Relaxed crystal structures

Li2MgBr4 (Cmmm), relaxed in r2SCAN+rVV10:
{"group": "Cmmm", "cell": {"a": 7.699, "b": 10.913, "c": 3.837}, "sites": [["Li", "4e", 0.25, 0.25, 0], ["Mg", "2c", 0.5, 0, 0.5], ["Br", "4g", 0.2585, 0, 0], ["Br", "4j", 0, 0.2561, 0.5]]}

Li2MgF4 (Pbam), relaxed in r2SCAN+rVV10:
{"group": "Pbam", "cell": {"a": 4.816, "b": 9.507, "c": 2.927}, "sites": [["Li", "4g", 0.0155, 0.2874, 0], ["Mg", "2b", 0, 0, 0.5], ["F", "4g", 0.2122, 0.0877, 0], ["F", "4h", 0.2668, 0.3294, 0.5]]}

Li2MgH4 (Pbam), relaxed in r2SCAN+rVV10:
{"group": "Pbam", "cell": {"a": 4.861, "b": 9.23, "c": 2.909}, "sites": [["Li", "4g", 0.0163, 0.2906, 0], ["Mg", "2b", 0, 0, 0.5], ["H", "4g", 0.2062, 0.0869, 0], ["H", "4h", 0.2214, 0.8238, 0.5]]}

Li2MgH4 (Cmmm), relaxed in r2SCAN+rVV10:
{"group": "Cmmm", "cell": {"a": 5.759, "b": 8.306, "c": 2.929}, "sites": [["Li", "4e", 0.25, 0.25, 0], ["Mg", "2c", 0.5, 0, 0.5], ["H", "4g", 0.2786, 0, 0], ["H", "4j", 0, 0.2681, 0.5]]}

Li2SrBr4 (C2/m), relaxed in r2SCAN+rVV10:
{"group": "C2/m", "cell": {"a": 13.768, "b": 4.494, "c": 6.94, "beta": 104}, "sites": [["Li", "4i", 0.3173, 0, 0.402], ["Sr", "2a", 0, 0, 0], ["Br", "4i", 0.1332, 0, 0.4232], ["Br", "4i", 0.3702, 0, 0.0858]]}

Li2SrBr4 (Pnma), relaxed in r2SCAN+rVV10:
{"group": "Pnma", "cell": {"a": 12.191, "b": 4.084, "c": 14.016}, "sites": [["Sr", "4c", 0.7576, 0.25, 0.6632], ["Li", "4c", 0.425, 0.25, 0.1072], ["Li", "4c", 0.44, 0.25, 0.6117], ["Br", "4c", 0.2122, 0.25, 0.1704], ["Br", "4c", 0.1228, 0.25, 0.4673], ["Br", "4c", 0.5238, 0.25, 0.7821], ["Br", "4c", 0.4085, 0.25, 0.4277]]}

Li2SrBr4 (Pnma), relaxed in r2SCAN:
{"group": "Pnma", "cell": {"a": 12.324, "b": 4.128, "c": 14.113}, "sites": [["Sr", "4c", 0.7576, 0.25, 0.6624], ["Li", "4c", 0.4262, 0.25, 0.1101], ["Li", "4c", 0.4421, 0.25, 0.6118], ["Br", "4c", 0.213, 0.25, 0.1727], ["Br", "4c", 0.1222, 0.25, 0.4655], ["Br", "4c", 0.5246, 0.25, 0.7813], ["Br", "4c", 0.4078, 0.25, 0.4286]]}

Li2BeI4 (Pnma), relaxed in r2SCAN+rVV10:
{"group": "Pnma", "cell": {"a": 14.445, "b": 8.425, "c": 6.771}, "sites": [["Li", "4a", 0, 0, 0], ["Li", "4c", 0.263, 0.25, 0.9935], ["Be", "4c", 0.0865, 0.25, 0.3913], ["I", "4c", 0.0893, 0.25, 0.7448], ["I", "4c", 0.4302, 0.25, 0.2439], ["I", "8d", 0.1649, 0.0191, 0.252]]}
